Relaxed structures: P63/mmc Ta4AlC3(0001) on Cmcm ZrTe5(010)

14 cells of Ta4AlC3(0001) on 2 of ZrTe5(010), with [5-4-10] along [100]; the film is strained by −2.6% and −4.2% in the plane and +3.2% along its normal. The learned potential PET-MAD placed the film on the substrate, for up to three pairs of terminations. DFT then relaxed up to 6 Å on each side of the interface, with the rest of the substrate held and the rest of the film rigid, and the same atoms of each slab alone.

The interface (14 Al, 42 C, 56 Ta, 40 Te and 8 Zr atoms), relaxed in r2SCAN+rVV10:
160
Lattice="8.0318 0 0 0 13.6843 0 0 0 40.32" pbc="T T F"
Te 2.003 2.036 7.272
Te 6.019 2.036 7.272
Te 2 4.793 7.264
Te 6.016 4.793 7.264
Te 4.014 10.272 8.669
Te 8.03 10.272 8.669
Zr 4.009 3.423 8.961
Zr 8.025 3.423 8.961
Te 2.003 7.713 9.357
Te 6.019 7.713 9.357
Te 2.001 12.814 9.36
Te 6.017 12.814 9.36
Te 4.013 0.89 10.538
Te 8.029 0.89 10.538
Te 4.011 5.956 10.533
Te 8.026 5.956 10.533
Zr 2.009 10.264 10.899
Zr 6.025 10.264 10.899
Te 2.003 3.431 11.186
Te 6.019 3.431 11.186
Te 0 8.884 12.589
Te 4.016 8.884 12.589
Te 0 11.642 12.589
Te 4.016 11.642 12.589
Te 0 2.042 14.643
Te 4.016 2.042 14.643
Te 0 4.8 14.643
Te 4.016 4.8 14.643
Zr 2.012 3.425 16.213
Zr 6.024 3.432 16.172
Te 2.041 10.232 17.347
Te 6.088 10.186 17.268
Te 4.023 8.048 17.445
Te 4.067 13.311 17.575
Te 0.042 7.249 17.711
Te 8.011 12.37 17.697
Te 1.985 1.447 18.227
Te 6.102 1.53 18.21
Te 5.927 5.387 18.169
Te 2.054 5.265 18.334
Zr 4.14 10.358 19.52
Zr 8.002 10.001 19.642
Te 2.224 8.401 20.61
Te 2.07 12.151 20.65
Te 5.909 8.031 20.668
Te 6.029 12.365 20.655
Te 4.029 3.026 20.759
Te 7.793 3.693 20.773
Ta 4.598 9.205 22.937
Ta 1.731 10.181 22.899
Ta 4.078 12.098 22.91
Ta 6.352 0.352 22.996
Ta 3.497 1.389 22.985
Ta 0.619 2.329 23.02
Ta 5.812 3.332 22.978
Ta 2.924 4.321 22.983
Ta 0.04 5.296 23.022
Ta 5.202 6.302 22.992
Ta 2.326 7.213 23.039
Ta 7.511 8.254 22.986
Ta 6.94 11.134 22.997
Ta 1.214 13.128 23.037
C 4.648 0.064 24.183
C 1.799 1.052 24.233
C 6.935 2.026 24.195
C 4.054 3.009 24.199
C 1.19 3.975 24.194
C 6.356 4.974 24.193
C 3.515 5.936 24.22
C 0.614 6.942 24.225
C 5.787 7.903 24.181
C 2.903 8.879 24.191
C 0.064 9.849 24.229
C 5.211 10.82 24.18
C 2.342 11.804 24.195
C 7.503 12.775 24.197
Ta 0.056 0.733 25.531
Ta 5.236 1.71 25.51
Ta 2.351 2.688 25.526
Ta 7.519 3.664 25.534
Ta 4.659 4.641 25.516
Ta 1.781 5.615 25.53
Ta 6.941 6.6 25.524
Ta 4.075 7.576 25.522
Ta 1.214 8.553 25.526
Ta 6.357 9.521 25.507
Ta 3.502 10.507 25.503
Ta 0.623 11.488 25.516
Ta 5.8 12.456 25.521
Ta 2.95 13.435 25.513
C 6.369 0.403 26.882
C 3.508 1.385 26.877
C 0.633 2.365 26.886
C 5.795 3.337 26.882
C 2.932 4.319 26.889
C 0.059 5.295 26.885
C 5.225 6.276 26.881
C 2.355 7.253 26.882
C 7.516 8.233 26.884
C 4.648 9.208 26.882
C 1.787 10.186 26.88
C 6.946 11.159 26.882
C 4.079 12.132 26.882
C 1.217 13.113 26.882
Ta 4.655 0.086 28.227
Ta 1.787 1.063 28.227
Ta 6.95 2.041 28.227
Ta 4.081 3.018 28.227
Ta 1.213 3.996 28.227
Ta 6.376 4.973 28.227
Ta 3.508 5.95 28.227
Ta 0.639 6.928 28.227
Ta 5.802 7.905 28.227
Ta 2.934 8.883 28.227
Ta 0.066 9.86 28.227
Ta 5.229 10.838 28.227
Ta 2.36 11.815 28.227
Ta 7.524 12.793 28.227
C 0.07 0.743 29.551
C 5.234 1.721 29.551
C 2.365 2.698 29.551
C 7.529 3.675 29.551
C 4.66 4.653 29.551
C 1.792 5.63 29.551
C 6.955 6.608 29.551
C 4.086 7.585 29.551
C 1.218 8.563 29.551
C 6.381 9.54 29.551
C 3.513 10.518 29.551
C 0.644 11.495 29.551
C 5.808 12.473 29.551
C 2.939 13.45 29.551
Ta 6.388 0.424 30.815
Ta 3.519 1.401 30.815
Ta 0.65 2.379 30.815
Ta 5.814 3.356 30.815
Ta 2.945 4.334 30.815
Ta 0.077 5.311 30.815
Ta 5.24 6.288 30.815
Ta 2.372 7.266 30.815
Ta 7.535 8.243 30.815
Ta 4.666 9.221 30.815
Ta 1.798 10.198 30.815
Ta 6.961 11.176 30.815
Ta 4.093 12.153 30.815
Ta 1.224 13.131 30.815
Al 4.679 0.097 33.049
Al 1.81 1.074 33.049
Al 6.973 2.052 33.049
Al 4.105 3.029 33.049
Al 1.236 4.007 33.049
Al 6.4 4.984 33.049
Al 3.531 5.962 33.049
Al 0.663 6.939 33.049
Al 5.826 7.916 33.049
Al 2.958 8.894 33.049
Al 0.089 9.871 33.049
Al 5.252 10.849 33.049
Al 2.384 11.826 33.049
Al 7.547 12.804 33.049

The strained slab of P63/mmc Ta4AlC3(0001) alone (14 Al, 42 C and 56 Ta atoms), relaxed in r2SCAN+rVV10:
112
Lattice="8.0318 0 0 0 13.6843 0 0 0 24" pbc="T T F"
Ta 6.362 0.423 7.004
Ta 3.493 1.401 7.004
Ta 0.625 2.378 7.004
Ta 5.788 3.355 7.004
Ta 2.92 4.333 7.004
Ta 0.051 5.31 7.004
Ta 5.214 6.288 7.004
Ta 2.346 7.265 7.004
Ta 7.509 8.243 7.004
Ta 4.641 9.22 7.004
Ta 1.772 10.198 7.004
Ta 6.936 11.175 7.004
Ta 4.067 12.152 7.004
Ta 1.198 13.13 7.004
C 4.646 0.102 8.2
C 1.778 1.079 8.2
C 6.941 2.057 8.2
C 4.072 3.034 8.2
C 1.204 4.012 8.2
C 6.367 4.989 8.2
C 3.499 5.967 8.2
C 0.63 6.944 8.2
C 5.793 7.922 8.2
C 2.925 8.899 8.2
C 0.057 9.877 8.2
C 5.22 10.854 8.2
C 2.351 11.832 8.2
C 7.515 12.809 8.2
Ta 0.062 0.758 9.521
Ta 5.226 1.736 9.521
Ta 2.357 2.713 9.521
Ta 7.52 3.691 9.521
Ta 4.652 4.668 9.521
Ta 1.783 5.646 9.521
Ta 6.947 6.623 9.521
Ta 4.078 7.601 9.521
Ta 1.21 8.578 9.521
Ta 6.373 9.555 9.521
Ta 3.505 10.533 9.521
Ta 0.636 11.51 9.521
Ta 5.799 12.488 9.521
Ta 2.931 13.465 9.521
C 6.378 0.434 10.888
C 3.509 1.412 10.888
C 0.64 2.389 10.888
C 5.804 3.367 10.888
C 2.935 4.344 10.888
C 0.067 5.322 10.888
C 5.23 6.299 10.888
C 2.362 7.277 10.888
C 7.525 8.254 10.888
C 4.656 9.231 10.888
C 1.788 10.209 10.888
C 6.951 11.186 10.888
C 4.083 12.164 10.888
C 1.214 13.141 10.888
Ta 4.663 0.113 12.232
Ta 1.795 1.091 12.232
Ta 6.958 2.068 12.232
Ta 4.089 3.046 12.232
Ta 1.221 4.023 12.232
Ta 6.384 5 12.232
Ta 3.516 5.978 12.232
Ta 0.647 6.955 12.232
Ta 5.811 7.933 12.232
Ta 2.942 8.91 12.232
Ta 0.074 9.888 12.232
Ta 5.237 10.865 12.232
Ta 2.368 11.842 12.232
Ta 7.532 12.82 12.232
C 0.079 0.77 13.555
C 5.242 1.748 13.555
C 2.373 2.725 13.555
C 7.537 3.703 13.555
C 4.668 4.68 13.555
C 1.8 5.658 13.555
C 6.963 6.635 13.555
C 4.095 7.613 13.555
C 1.226 8.59 13.555
C 6.389 9.568 13.555
C 3.521 10.545 13.555
C 0.652 11.522 13.555
C 5.816 12.5 13.555
C 2.947 13.477 13.555
Ta 6.396 0.451 14.819
Ta 3.527 1.429 14.819
Ta 0.659 2.406 14.819
Ta 5.822 3.384 14.819
Ta 2.953 4.361 14.819
Ta 0.085 5.338 14.819
Ta 5.248 6.316 14.819
Ta 2.38 7.293 14.819
Ta 7.543 8.271 14.819
Ta 4.675 9.248 14.819
Ta 1.806 10.226 14.819
Ta 6.969 11.203 14.819
Ta 4.101 12.181 14.819
Ta 1.232 13.158 14.819
Al 4.687 0.124 17.054
Al 1.818 1.101 17.054
Al 6.982 2.079 17.054
Al 4.113 3.056 17.054
Al 1.244 4.034 17.054
Al 6.408 5.011 17.054
Al 3.539 5.989 17.054
Al 0.671 6.966 17.054
Al 5.834 7.944 17.054
Al 2.966 8.921 17.054
Al 0.097 9.899 17.054
Al 5.26 10.876 17.054
Al 2.392 11.854 17.054
Al 7.555 12.831 17.054
